Relaxed structures from a DFT study of Ni on S's site in free-standing monolayer 2H-WS2

They can include metastable forms and reference structures, such as a clean host or a free molecule. Learned potentials proposed many of the starting structures, and made any amorphous part.

A slab (NiS71W36, charge +2, net moment 2 μB), relaxed in r2SCAN+rVV10:
108
Lattice="19.0199 0 0 -9.5099 16.4717 0 0 0 19" pbc="T T F"
S 0.003 1.831 7.856
S 3.175 1.844 7.9
S 6.34 1.837 7.949
S 12.678 1.835 7.948
S 15.841 1.832 7.896
S -1.593 4.592 7.878
S 1.598 4.57 7.901
S 14.258 4.577 7.939
S -3.176 7.322 7.94
S 0.004 7.328 7.932
S -4.757 10.065 7.949
S -1.583 10.068 7.945
S -6.34 12.805 7.94
S -3.167 12.81 7.945
S 6.344 12.806 7.949
S 9.507 12.804 7.94
S -7.915 15.54 7.879
S 4.744 15.55 7.938
S 7.923 15.548 7.897
S -4.746 15.555 7.931
S -1.58 15.56 7.95
S 9.509 1.834 7.957
S 4.758 4.577 7.951
S 7.925 4.577 7.961
S 11.091 4.575 7.957
S 3.177 7.316 7.95
S 6.341 7.319 7.962
S 9.507 7.319 7.961
S 12.676 7.321 7.952
S 1.591 10.066 7.951
S 4.758 10.063 7.958
S 7.924 10.062 7.958
S 11.093 10.062 7.953
S 0.003 12.813 7.951
S 3.173 12.809 7.953
S 1.585 15.558 7.953
W 0.023 0.01 9.414
W 1.561 2.728 9.436
W -1.568 2.759 9.413
W 3.152 0.01 9.465
W 6.338 0.004 9.504
W 9.51 0.004 9.516
W 12.685 0.006 9.509
W 15.86 0.005 9.471
W 4.739 2.744 9.502
W 7.921 2.744 9.519
W 11.099 2.745 9.517
W 14.281 2.746 9.497
W -3.164 5.481 9.489
W 0 5.47 9.466
W 3.16 5.475 9.503
W 6.339 5.488 9.521
W 9.509 5.492 9.523
W 12.681 5.489 9.512
W -4.755 8.235 9.509
W -1.585 8.229 9.499
W 1.588 8.229 9.505
W 4.753 8.233 9.52
W 7.924 8.233 9.524
W 11.096 8.235 9.518
W -3.168 10.98 9.508
W 0.001 10.981 9.51
W 3.172 10.979 9.516
W 6.343 10.982 9.518
W 9.511 10.984 9.513
W 12.678 10.981 9.51
W -7.929 13.734 9.49
W -4.759 13.73 9.499
W -1.586 13.726 9.509
W 1.59 13.727 9.514
W 4.764 13.729 9.51
W 7.932 13.74 9.498
S 3.104 1.822 11.033
S 15.921 1.83 11.027
S -1.553 4.534 11.025
S 1.544 4.518 11.033
S -0.002 7.294 11.049
S -7.943 15.604 11.025
S -4.778 15.568 11.048
S 7.962 15.62 11.026
Ni -0.106 1.774 11.144
S 6.322 1.827 11.07
S 9.51 1.83 11.08
S 12.7 1.835 11.069
S 4.741 4.566 11.071
S 7.922 4.573 11.083
S 11.101 4.574 11.079
S 14.278 4.573 11.061
S -3.162 7.306 11.06
S 3.16 7.304 11.07
S 6.336 7.318 11.084
S 9.511 7.321 11.084
S 12.685 7.319 11.076
S -4.754 10.066 11.071
S -1.584 10.058 11.066
S 1.584 10.058 11.071
S 4.755 10.066 11.081
S 7.928 10.071 11.08
S 11.097 10.07 11.076
S -6.346 12.825 11.06
S -3.175 12.814 11.066
S 0 12.811 11.072
S 3.177 12.815 11.074
S 6.354 12.825 11.07
S 9.515 12.824 11.063
S -1.591 15.558 11.07
S 1.592 15.559 11.073
S 4.776 15.569 11.057

A slab (NiS71W36, charge +2), relaxed in r2SCAN+rVV10:
108
Lattice="19.0199 0 0 -9.5099 16.4717 0 0 0 19" pbc="T T F"
S -0.001 1.829 7.866
S 3.181 1.841 7.907
S 15.842 1.831 7.905
S -1.593 4.592 7.901
S 1.601 4.579 7.907
S -0.001 7.329 7.945
S -7.914 15.54 7.902
S 4.742 15.548 7.945
S 7.923 15.548 7.905
S -4.748 15.551 7.945
S 6.345 1.833 7.959
S 9.506 1.831 7.968
S 12.676 1.838 7.958
S 4.757 4.576 7.959
S 7.926 4.579 7.972
S 11.095 4.575 7.97
S 14.257 4.576 7.955
S -3.172 7.322 7.956
S 3.176 7.323 7.959
S 6.345 7.319 7.972
S 9.506 7.318 7.974
S 12.677 7.325 7.969
S -4.759 10.063 7.966
S -1.586 10.072 7.959
S 1.591 10.066 7.961
S 4.754 10.061 7.968
S 7.925 10.066 7.971
S 11.097 10.061 7.969
S -6.339 12.808 7.957
S -3.165 12.807 7.96
S -0.002 12.81 7.962
S 3.169 12.811 7.961
S 6.345 12.803 7.959
S 9.507 12.803 7.955
S -1.582 15.561 7.961
S 1.585 15.555 7.961
W 0.016 0.016 9.427
W 1.554 2.727 9.435
W -1.562 2.75 9.426
W 3.155 0.018 9.478
W 12.683 0.011 9.515
W 15.856 0.002 9.477
W 4.749 2.738 9.51
W 11.09 2.74 9.528
W 14.289 2.737 9.505
W 7.921 2.752 9.53
W 0.009 5.467 9.477
W 3.162 5.488 9.51
W 6.331 5.485 9.53
W 9.517 5.485 9.535
W 12.683 5.497 9.526
W 15.85 5.477 9.504
W -4.746 8.229 9.526
W -1.584 8.24 9.514
W 1.579 8.227 9.516
W 4.759 8.228 9.53
W 7.925 8.243 9.535
W 11.088 8.231 9.534
W -6.34 10.991 9.527
W -3.177 10.977 9.524
W 0.008 10.976 9.522
W 3.171 10.988 9.526
W 6.334 10.978 9.529
W 9.518 10.98 9.527
W -4.75 13.724 9.514
W -1.585 13.735 9.522
W 1.58 13.723 9.523
W 4.767 13.723 9.516
W 7.931 13.75 9.506
W 11.084 13.732 9.505
W -3.18 16.47 9.516
W 0.007 16.468 9.526
S 3.1 1.829 11.037
S 15.925 1.824 11.033
S -1.55 4.526 11.033
S 1.549 4.515 11.037
S -7.949 15.611 11.034
S 7.958 15.624 11.034
Ni -0.035 1.81 11.134
S 6.324 1.827 11.08
S 9.507 1.827 11.089
S 12.7 1.834 11.076
S 4.738 4.565 11.078
S 7.921 4.575 11.093
S 11.104 4.571 11.092
S 14.277 4.566 11.073
S -3.157 7.304 11.076
S -0.003 7.294 11.06
S 3.16 7.308 11.08
S 6.338 7.316 11.094
S 9.508 7.319 11.097
S 12.685 7.321 11.09
S -4.756 10.064 11.087
S -1.583 10.063 11.081
S 1.587 10.058 11.082
S 4.751 10.064 11.089
S 7.926 10.075 11.092
S 11.099 10.069 11.091
S -6.347 12.829 11.077
S -3.171 12.813 11.082
S -0.002 12.809 11.083
S 3.175 12.818 11.083
S 6.353 12.826 11.077
S 9.508 12.826 11.074
S -4.779 15.567 11.061
S -1.591 15.561 11.083
S 1.594 15.557 11.082
S 4.773 15.566 11.06

A slab (NiS71W36, charge +1, net moment 1 μB), relaxed in r2SCAN+rVV10:
108
Lattice="19.0199 0 0 -9.5099 16.4717 0 0 0 19" pbc="T T F"
S 0.005 1.832 7.86
S 3.177 1.845 7.902
S 15.84 1.832 7.903
S -1.593 4.594 7.886
S 1.602 4.574 7.902
S 14.257 4.577 7.947
S -3.175 7.324 7.947
S 0.004 7.328 7.937
S -6.339 12.805 7.947
S 9.508 12.802 7.946
S -7.912 15.54 7.886
S 4.742 15.548 7.945
S 7.922 15.546 7.903
S -4.746 15.555 7.937
S 6.341 1.837 7.955
S 9.507 1.833 7.964
S 12.676 1.836 7.955
S 4.759 4.577 7.955
S 7.925 4.577 7.967
S 11.091 4.575 7.964
S 3.177 7.318 7.955
S 6.342 7.319 7.967
S 9.507 7.318 7.967
S 12.676 7.322 7.96
S -4.757 10.064 7.956
S -1.584 10.069 7.952
S 1.59 10.066 7.956
S 4.757 10.061 7.964
S 7.924 10.062 7.964
S 11.094 10.061 7.96
S -3.166 12.81 7.951
S 0.002 12.812 7.957
S 3.171 12.809 7.959
S 6.343 12.804 7.955
S -1.582 15.56 7.956
S 1.584 15.558 7.959
W 0.024 0.01 9.418
W 1.562 2.731 9.437
W -1.564 2.76 9.418
W 3.154 0.013 9.472
W 6.335 0.003 9.512
W 9.511 0.001 9.524
W 12.684 0.007 9.516
W 15.858 0.004 9.477
W 4.741 2.743 9.509
W 7.92 2.746 9.527
W 11.095 2.745 9.526
W 14.282 2.744 9.504
W -3.166 5.482 9.497
W 0.004 5.469 9.472
W 3.162 5.479 9.509
W 6.337 5.488 9.528
W 9.51 5.49 9.531
W 12.682 5.492 9.521
W -4.753 8.233 9.518
W -1.584 8.233 9.507
W 1.586 8.229 9.512
W 4.754 8.23 9.527
W 7.925 8.236 9.531
W 11.093 8.234 9.527
W -6.341 10.983 9.518
W -3.171 10.98 9.516
W 0.003 10.979 9.518
W 3.172 10.98 9.524
W 6.34 10.98 9.526
W 9.513 10.981 9.521
W -7.93 13.733 9.497
W -4.757 13.728 9.507
W -1.585 13.729 9.518
W 1.585 13.726 9.521
W 4.763 13.725 9.516
W 7.933 13.741 9.504
S 3.101 1.825 11.04
S 15.924 1.829 11.032
S -1.551 4.535 11.031
S 1.546 4.518 11.04
S -7.943 15.606 11.031
S 7.961 15.62 11.032
Ni -0.097 1.774 11.14
S 6.321 1.828 11.08
S 9.508 1.829 11.089
S 12.699 1.835 11.077
S 4.741 4.567 11.079
S 7.921 4.573 11.093
S 11.101 4.574 11.089
S 14.278 4.572 11.071
S -3.16 7.307 11.07
S -0.001 7.294 11.057
S 3.16 7.305 11.08
S 6.337 7.318 11.093
S 9.511 7.321 11.094
S 12.685 7.32 11.086
S -4.754 10.066 11.081
S -1.584 10.059 11.076
S 1.584 10.058 11.08
S 4.754 10.064 11.089
S 7.927 10.071 11.089
S 11.098 10.07 11.086
S -6.346 12.826 11.07
S -3.175 12.814 11.076
S -0.002 12.81 11.082
S 3.175 12.815 11.083
S 6.354 12.825 11.077
S 9.514 12.823 11.07
S -4.778 15.568 11.057
S -1.592 15.559 11.08
S 1.591 15.559 11.083
S 4.774 15.567 11.063

A slab (NiS71W36), relaxed in r2SCAN+rVV10:
108
Lattice="19.0199 0 0 -9.5099 16.4717 0 0 0 19" pbc="T T F"
S 0.001 1.83 7.866
S 3.185 1.835 7.907
S 15.837 1.835 7.908
S -1.596 4.584 7.908
S 1.596 4.586 7.907
S -7.922 15.542 7.907
S 7.923 15.542 7.907
S 6.344 1.834 7.968
S 9.51 1.833 7.981
S 12.677 1.834 7.968
S 4.761 4.579 7.965
S 7.927 4.577 7.983
S 11.093 4.577 7.983
S 14.26 4.579 7.966
S -3.175 7.322 7.968
S 0 7.33 7.955
S 3.175 7.322 7.968
S 6.342 7.321 7.983
S 9.51 7.32 7.989
S 12.678 7.321 7.983
S -4.757 10.064 7.981
S -1.587 10.068 7.973
S 1.587 10.068 7.973
S 4.758 10.065 7.981
S 7.926 10.063 7.983
S 11.095 10.063 7.983
S -6.341 12.806 7.968
S -3.169 12.808 7.973
S 0 12.811 7.976
S 3.169 12.809 7.973
S 6.342 12.806 7.968
S 9.51 12.805 7.965
S -4.746 15.551 7.955
S -1.582 15.557 7.973
S 1.583 15.557 7.973
S 4.747 15.552 7.955
W 0.001 0.023 9.434
W -1.563 2.733 9.436
W 1.566 2.734 9.433
W 3.153 0.01 9.485
W 6.336 0.002 9.527
W 9.51 0 9.539
W 12.685 0.003 9.527
W 15.868 0.01 9.486
W 4.741 2.743 9.516
W 7.921 2.745 9.542
W 11.1 2.744 9.542
W 14.28 2.743 9.516
W -3.161 5.479 9.517
W 0 5.47 9.486
W 3.161 5.479 9.516
W 6.337 5.488 9.541
W 9.51 5.489 9.549
W 12.683 5.488 9.541
W -4.752 8.232 9.542
W -1.585 8.23 9.528
W 1.585 8.23 9.528
W 4.752 8.232 9.542
W 7.924 8.236 9.549
W 11.096 8.236 9.55
W -6.341 10.985 9.542
W -3.17 10.981 9.539
W 0 10.979 9.537
W 3.171 10.981 9.539
W 6.342 10.985 9.542
W 9.51 10.985 9.541
W -7.93 13.74 9.516
W -4.759 13.729 9.528
W -1.586 13.727 9.537
W 1.587 13.727 9.537
W 4.76 13.729 9.527
W 7.931 13.74 9.516
S 3.098 1.827 11.044
S 15.923 1.826 11.045
S -1.546 4.514 11.045
S 1.546 4.513 11.045
S -7.958 15.622 11.045
S 7.959 15.621 11.044
Ni 0.006 1.828 11.134
S 6.319 1.829 11.092
S 9.51 1.829 11.103
S 12.702 1.829 11.092
S 4.738 4.565 11.088
S 7.919 4.572 11.107
S 11.101 4.572 11.108
S 14.282 4.565 11.088
S -3.159 7.302 11.092
S 0 7.292 11.073
S 3.159 7.302 11.092
S 6.334 7.317 11.107
S 9.51 7.32 11.113
S 12.686 7.317 11.108
S -4.754 10.066 11.104
S -1.583 10.058 11.097
S 1.584 10.058 11.097
S 4.754 10.067 11.103
S 7.925 10.073 11.108
S 11.095 10.073 11.108
S -6.35 12.83 11.092
S -3.176 12.816 11.097
S 0 12.811 11.099
S 3.177 12.816 11.097
S 6.351 12.83 11.091
S 9.51 12.831 11.088
S -4.78 15.571 11.073
S -1.592 15.559 11.097
S 1.593 15.559 11.097
S 4.781 15.571 11.073

A slab (NiS71W36, charge +1, net moment 1 μB), relaxed in HSE06:
108
Lattice="18.9535 0 0 -9.4768 16.4142 0 0 0 19" pbc="T T F"
S -0.004 1.821 7.733
S 3.163 1.838 7.786
S 6.316 1.832 7.844
S 12.637 1.831 7.844
S 15.792 1.839 7.79
S -1.596 4.556 7.784
S 1.595 4.557 7.785
S 4.742 4.561 7.844
S 14.208 4.561 7.841
S -3.166 7.292 7.839
S 0 7.3 7.826
S 3.165 7.291 7.842
S -4.743 10.028 7.849
S -1.582 10.031 7.841
S 1.583 10.031 7.842
S -6.324 12.762 7.839
S -3.16 12.765 7.841
S 0.001 12.768 7.844
S 3.162 12.765 7.844
S 6.324 12.763 7.843
S 9.475 12.759 7.84
S -7.909 15.489 7.784
S -4.735 15.5 7.827
S -1.578 15.506 7.843
S 1.58 15.506 7.845
S 4.738 15.502 7.832
S 7.908 15.491 7.789
S 9.476 1.829 7.854
S 7.897 4.561 7.857
S 11.053 4.561 7.856
S 6.32 7.294 7.856
S 9.475 7.294 7.86
S 12.631 7.294 7.853
S 4.742 10.028 7.853
S 7.897 10.027 7.855
S 11.053 10.027 7.853
W 0.006 0.033 9.307
W -1.546 2.724 9.308
W 1.542 2.715 9.298
W 3.131 0.013 9.353
W 6.311 0.004 9.395
W 9.477 0.002 9.406
W 12.643 0.005 9.398
W 15.824 0.016 9.359
W 4.719 2.735 9.393
W 7.891 2.736 9.412
W 11.061 2.737 9.412
W 14.232 2.737 9.393
W -0.002 5.441 9.353
W -3.152 5.458 9.389
W 3.149 5.456 9.392
W 6.314 5.469 9.413
W 9.476 5.47 9.418
W 12.637 5.47 9.411
W -1.581 8.2 9.392
W 1.58 8.199 9.394
W 4.736 8.202 9.411
W 7.896 8.206 9.418
W 11.056 8.207 9.416
W 14.216 8.202 9.407
W -3.161 10.942 9.402
W 0 10.94 9.4
W 3.16 10.942 9.405
W 6.321 10.946 9.411
W 9.476 10.944 9.41
W 12.632 10.945 9.407
W -7.906 13.69 9.389
W -4.746 13.681 9.392
W -1.582 13.68 9.4
W 1.583 13.68 9.402
W 4.747 13.682 9.397
W 7.906 13.691 9.392
S 3.081 1.814 10.913
S 15.869 1.821 10.917
S -1.542 4.505 10.914
S 1.533 4.5 10.912
S -0.002 7.263 10.933
S -4.768 15.517 10.934
S 4.768 15.519 10.938
S -7.926 15.562 10.914
S 7.932 15.565 10.916
S 6.296 1.821 10.958
S 9.476 1.822 10.968
S 12.656 1.824 10.959
S 4.723 4.551 10.959
S 7.892 4.556 10.974
S 11.06 4.557 10.973
S 14.228 4.554 10.958
S -3.149 7.28 10.954
S 3.146 7.279 10.957
S 6.312 7.292 10.973
S 9.477 7.295 10.976
S 12.64 7.293 10.971
S -4.738 10.031 10.963
S -1.579 10.023 10.955
S 1.577 10.023 10.957
S 4.737 10.031 10.967
S 7.897 10.035 10.972
S 11.057 10.035 10.97
S -6.326 12.782 10.954
S -3.166 12.771 10.956
S -0.001 12.766 10.957
S 3.165 12.772 10.959
S 6.328 12.783 10.958
S 9.478 12.78 10.957
S -1.588 15.504 10.958
S 1.587 15.505 10.959
Ni 0.034 1.835 11.267

A slab (NiS71W36), relaxed in HSE06:
108
Lattice="18.9535 0 0 -9.4768 16.4142 0 0 0 19" pbc="T T F"
S 0 1.824 7.85
S 3.17 1.83 7.888
S 6.32 1.828 7.943
S 12.634 1.828 7.944
S 15.784 1.83 7.889
S -1.59 4.566 7.889
S 1.59 4.566 7.888
S 4.742 4.562 7.942
S 14.211 4.562 7.942
S -3.163 7.295 7.943
S 0 7.303 7.931
S 3.163 7.295 7.943
S -1.581 10.032 7.947
S 1.582 10.032 7.946
S -6.32 12.762 7.943
S -3.158 12.764 7.946
S 0 12.767 7.948
S 3.159 12.764 7.947
S 6.321 12.763 7.943
S 9.477 12.762 7.942
S -7.897 15.49 7.888
S -4.732 15.498 7.931
S -1.577 15.503 7.946
S 1.578 15.503 7.947
S 4.732 15.499 7.931
S 7.897 15.49 7.889
S 9.477 1.827 7.954
S 7.898 4.561 7.956
S 11.055 4.561 7.956
S 6.32 7.295 7.956
S 9.477 7.295 7.961
S 12.634 7.295 7.956
S -4.741 10.029 7.954
S 4.741 10.029 7.954
S 7.898 10.029 7.956
S 11.056 10.029 7.956
W 0 0.025 9.412
W -1.558 2.723 9.413
W 1.558 2.723 9.412
W 3.141 0.01 9.459
W 6.313 0.003 9.498
W 9.477 0 9.508
W 12.641 0.003 9.498
W 15.813 0.01 9.46
W 4.724 2.734 9.489
W 7.893 2.735 9.511
W 11.061 2.735 9.511
W 14.23 2.733 9.49
W -3.15 5.46 9.49
W 0 5.451 9.46
W 3.15 5.46 9.489
W 6.314 5.469 9.511
W 9.477 5.47 9.517
W 12.639 5.469 9.511
W -4.736 8.203 9.511
W -1.58 8.202 9.498
W 1.58 8.202 9.498
W 4.736 8.204 9.511
W 7.897 8.207 9.517
W 11.057 8.207 9.517
W -6.32 10.946 9.511
W -3.159 10.942 9.507
W 0 10.941 9.505
W 3.16 10.943 9.507
W 6.32 10.947 9.511
W 9.477 10.946 9.511
W -7.902 13.692 9.489
W -4.743 13.681 9.498
W -1.581 13.679 9.505
W 1.581 13.68 9.505
W 4.743 13.681 9.498
W 7.903 13.692 9.489
S 3.089 1.82 11.015
S 15.864 1.82 11.016
S -1.542 4.501 11.016
S 1.542 4.501 11.015
S 0 7.268 11.04
S -4.762 15.516 11.04
S 4.763 15.516 11.04
S -7.928 15.564 11.015
S 7.93 15.564 11.016
Ni 0.003 1.823 11.15
S 6.298 1.823 11.058
S 9.477 1.822 11.067
S 12.656 1.823 11.058
S 4.722 4.55 11.055
S 7.892 4.556 11.072
S 11.061 4.556 11.072
S 14.231 4.55 11.056
S -3.148 7.278 11.058
S 3.148 7.278 11.058
S 6.313 7.292 11.071
S 9.477 7.295 11.075
S 12.641 7.292 11.072
S -4.737 10.031 11.067
S -1.578 10.024 11.061
S 1.578 10.024 11.061
S 4.738 10.031 11.067
S 7.897 10.037 11.071
S 11.056 10.037 11.071
S -6.327 12.784 11.058
S -3.164 12.771 11.061
S 0 12.767 11.062
S 3.165 12.771 11.061
S 6.327 12.784 11.058
S 9.477 12.785 11.055
S -1.586 15.505 11.061
S 1.586 15.505 11.061

A slab (NiS71W36, charge +2), relaxed in HSE06:
108
Lattice="18.9535 0 0 -9.4768 16.4142 0 0 0 19" pbc="T T F"
S -0.005 1.82 7.847
S 3.166 1.837 7.884
S 6.324 1.826 7.932
S 9.472 1.824 7.941
S 12.635 1.834 7.933
S 15.791 1.825 7.88
S -1.587 4.575 7.877
S 1.595 4.558 7.883
S 4.737 4.558 7.932
S 7.898 4.566 7.944
S 11.06 4.558 7.944
S 14.206 4.558 7.929
S -3.158 7.292 7.931
S -0.004 7.3 7.919
S 3.164 7.299 7.932
S 6.325 7.292 7.944
S 9.472 7.291 7.947
S 12.634 7.301 7.943
S -4.745 10.026 7.94
S -1.58 10.038 7.933
S 1.588 10.029 7.935
S 4.736 10.025 7.941
S 7.898 10.034 7.944
S 11.061 10.025 7.943
S -6.32 12.768 7.931
S -3.152 12.761 7.933
S -0.003 12.764 7.935
S 3.16 12.77 7.935
S 6.327 12.76 7.933
S 9.472 12.758 7.929
S -7.888 15.487 7.878
S -4.736 15.496 7.919
S -1.576 15.509 7.935
S 1.584 15.501 7.935
S 4.728 15.495 7.92
S 7.897 15.497 7.88
W 0.016 0.014 9.404
W -1.559 2.742 9.404
W 1.545 2.715 9.413
W 3.143 0.021 9.451
W 12.642 0.014 9.487
W 15.802 0.003 9.452
W 4.734 2.727 9.481
W 7.893 2.746 9.5
W 11.051 2.729 9.499
W 14.242 2.728 9.478
W 0.011 5.446 9.451
W 3.15 5.471 9.481
W 6.306 5.464 9.5
W 9.486 5.465 9.505
W 12.64 5.48 9.499
W 15.792 5.454 9.478
W -4.726 8.199 9.498
W -1.578 8.214 9.486
W 1.571 8.196 9.487
W 4.746 8.198 9.5
W 7.897 8.217 9.505
W 11.047 8.201 9.505
W -3.168 10.937 9.495
W 0.01 10.936 9.493
W 6.31 10.94 9.499
W 9.487 10.941 9.498
W -6.318 10.956 9.498
W 3.161 10.953 9.496
W -4.732 13.675 9.486
W -1.58 13.69 9.493
W 1.572 13.674 9.494
W 4.754 13.676 9.487
W 7.905 13.704 9.479
W 11.041 13.684 9.478
W -3.172 16.411 9.487
W 0.011 16.41 9.496
S 3.091 1.824 11.01
S 6.304 1.819 11.048
S 12.656 1.83 11.047
S 15.871 1.817 11.008
S -1.543 4.512 11.006
S 1.546 4.5 11.009
S 4.719 4.547 11.046
S 14.225 4.548 11.045
S -3.144 7.277 11.046
S -0.005 7.267 11.03
S 3.149 7.285 11.048
S -1.578 10.03 11.05
S -6.326 12.788 11.046
S -3.158 12.768 11.05
S 6.334 12.78 11.047
S 9.473 12.779 11.045
S -4.764 15.511 11.03
S 4.756 15.512 11.032
S -7.92 15.556 11.007
S 7.93 15.57 11.008
S 9.472 1.819 11.057
S 7.893 4.562 11.061
S 11.067 4.554 11.06
S 6.319 7.289 11.061
S 9.473 7.292 11.065
S 12.641 7.298 11.059
S -4.742 10.028 11.056
S 1.584 10.021 11.05
S 4.733 10.028 11.057
S 7.898 10.042 11.06
S 11.062 10.033 11.059
S -0.004 12.763 11.052
S 3.165 12.777 11.051
S -1.585 15.51 11.05
S 1.592 15.502 11.051
Ni -0.03 1.807 11.153

A slab (NiS71W36, charge -1, net moment 1 μB), relaxed in r2SCAN+rVV10:
108
Lattice="19.0199 0 0 -9.5099 16.4717 0 0 0 19" pbc="T T F"
S 0.001 1.842 7.888
S 3.218 1.82 7.894
S 15.803 1.819 7.893
S -1.594 4.59 7.912
S 1.596 4.59 7.913
S -7.925 15.556 7.926
S 7.926 15.556 7.927
S 6.358 1.827 7.957
S 9.51 1.828 7.971
S 12.662 1.827 7.957
S 4.766 4.582 7.959
S 7.93 4.579 7.976
S 11.091 4.579 7.976
S 14.255 4.582 7.958
S -3.175 7.323 7.969
S 0.001 7.32 7.963
S 3.176 7.323 7.97
S 6.344 7.328 7.983
S 9.51 7.329 7.988
S 12.676 7.328 7.982
S -4.758 10.067 7.985
S -1.585 10.062 7.977
S 1.587 10.062 7.978
S 4.759 10.067 7.986
S 7.927 10.074 7.99
S 11.093 10.074 7.989
S -6.344 12.813 7.976
S -3.167 12.803 7.975
S 0.001 12.802 7.976
S 3.168 12.803 7.976
S 6.344 12.813 7.977
S 9.51 12.819 7.979
S -4.739 15.544 7.951
S -1.578 15.547 7.967
S 1.579 15.547 7.967
S 4.74 15.544 7.951
W 1.625 2.715 9.426
W 17.395 2.715 9.425
W 0.001 0.049 9.472
W 3.176 0.013 9.489
W 15.844 0.013 9.489
W 4.761 2.736 9.505
W 7.927 2.743 9.533
W 11.094 2.743 9.533
W 14.26 2.735 9.504
W -3.164 5.478 9.511
W 0 5.463 9.493
W 3.165 5.478 9.512
W 6.342 5.49 9.535
W 9.51 5.492 9.543
W 12.679 5.49 9.534
W -4.753 8.233 9.543
W -1.584 8.226 9.532
W 1.585 8.227 9.532
W 4.754 8.233 9.544
W 11.096 8.242 9.55
W -6.34 10.99 9.547
W -3.168 10.978 9.542
W 0 10.974 9.54
W 3.169 10.978 9.543
W 6.341 10.99 9.548
W 9.51 10.995 9.549
W -4.753 13.728 9.53
W -1.584 13.722 9.536
W 1.585 13.722 9.536
W 4.754 13.728 9.531
W -7.926 13.751 9.528
W 7.927 13.751 9.529
W -3.164 16.469 9.521
W 0 16.467 9.532
W 3.165 16.469 9.521
W 7.925 8.242 9.55
S -1.561 4.495 11.04
S 1.561 4.495 11.042
S 3.133 1.824 11.053
S 6.331 1.826 11.085
S 9.51 1.826 11.095
S 12.69 1.827 11.084
S 15.887 1.824 11.053
Ni -0.001 1.877 11.095
S 4.745 4.56 11.078
S 7.922 4.571 11.1
S 11.099 4.571 11.099
S 14.275 4.561 11.077
S -3.16 7.297 11.092
S 0 7.283 11.077
S 3.161 7.297 11.093
S 6.337 7.316 11.105
S 9.511 7.322 11.11
S 12.684 7.316 11.104
S -4.753 10.066 11.106
S -1.583 10.053 11.101
S 1.584 10.053 11.102
S 4.754 10.066 11.107
S 7.926 10.077 11.112
S 11.096 10.077 11.111
S -6.345 12.835 11.098
S -3.171 12.813 11.099
S 0 12.807 11.1
S 3.172 12.814 11.1
S 6.346 12.835 11.099
S 9.511 12.843 11.097
S -7.943 15.634 11.06
S -4.764 15.568 11.074
S -1.588 15.556 11.093
S 1.588 15.556 11.093
S 4.765 15.569 11.075
S 7.945 15.635 11.06

A slab (NiS71W36, charge -1, net moment 3 μB), relaxed in r2SCAN+rVV10:
108
Lattice="19.0199 0 0 -9.5099 16.4717 0 0 0 19" pbc="T T F"
S 0.001 1.835 7.869
S 3.204 1.82 7.871
S 6.351 1.83 7.927
S 9.511 1.83 7.939
S 12.67 1.83 7.927
S 15.817 1.82 7.871
S -1.589 4.601 7.881
S 1.59 4.601 7.881
S 4.762 4.58 7.927
S 7.928 4.578 7.941
S 11.093 4.578 7.941
S 14.259 4.58 7.927
S -3.173 7.326 7.934
S 0 7.328 7.929
S 3.174 7.327 7.933
S 6.342 7.325 7.944
S 9.511 7.324 7.948
S 12.679 7.325 7.945
S -4.755 10.066 7.945
S -1.584 10.067 7.94
S 1.585 10.067 7.94
S 4.756 10.066 7.945
S 7.925 10.067 7.946
S 11.096 10.067 7.946
S -6.336 12.805 7.932
S -3.165 12.805 7.937
S 0.001 12.807 7.94
S 3.166 12.805 7.937
S 6.337 12.805 7.932
S 9.511 12.81 7.931
S -7.9 15.54 7.878
S -4.738 15.547 7.918
S 4.739 15.548 7.918
S 7.901 15.539 7.878
S -1.578 15.552 7.934
S 1.579 15.552 7.934
W 1.614 2.745 9.404
W 17.408 2.745 9.405
W 9.51 16.465 9.399
W 3.172 0.007 9.455
W 6.344 -0.001 9.489
W 12.677 -0.001 9.489
W 15.849 0.007 9.455
W 4.753 2.738 9.475
W 7.925 2.744 9.5
W 11.096 2.744 9.5
W 14.268 2.738 9.476
W -3.162 5.487 9.48
W 0 5.475 9.465
W 3.163 5.487 9.48
W 6.339 5.49 9.499
W 9.511 5.491 9.507
W 12.682 5.49 9.5
W -4.752 8.235 9.506
W -1.584 8.233 9.497
W 1.585 8.233 9.497
W 4.753 8.235 9.505
W 7.925 8.238 9.51
W 11.096 8.238 9.51
W -6.339 10.985 9.506
W -3.167 10.98 9.505
W 0.001 10.979 9.504
W 3.168 10.98 9.505
W 6.34 10.985 9.505
W 9.511 10.988 9.503
W -7.921 13.74 9.48
W -4.752 13.726 9.492
W -1.583 13.725 9.501
W 1.585 13.725 9.501
W 4.753 13.726 9.492
W 7.922 13.74 9.479
W 0.001 16.469 9.499
S 3.127 1.827 11.022
S 15.894 1.827 11.022
S -1.562 4.521 11.023
S 1.563 4.521 11.023
S 4.743 4.565 11.044
S 14.278 4.565 11.045
S 0.001 7.296 11.045
S 9.511 12.836 11.047
S -7.944 15.616 11.017
S -4.766 15.567 11.037
S 4.767 15.566 11.037
S 7.946 15.614 11.016
Ni 0.002 1.814 11.131
S 6.328 1.828 11.052
S 9.511 1.828 11.062
S 12.693 1.828 11.052
S 7.921 4.572 11.064
S 11.1 4.572 11.064
S -3.161 7.305 11.058
S 3.162 7.305 11.058
S 6.337 7.317 11.067
S 9.51 7.321 11.071
S 12.684 7.317 11.067
S -4.753 10.067 11.068
S -1.583 10.06 11.065
S 1.584 10.06 11.065
S 4.754 10.067 11.067
S 7.926 10.074 11.068
S 11.095 10.074 11.069
S -6.345 12.829 11.056
S -3.172 12.815 11.062
S 0.001 12.811 11.064
S 3.173 12.814 11.062
S 6.346 12.829 11.056
S -1.588 15.557 11.06
S 1.589 15.557 11.06
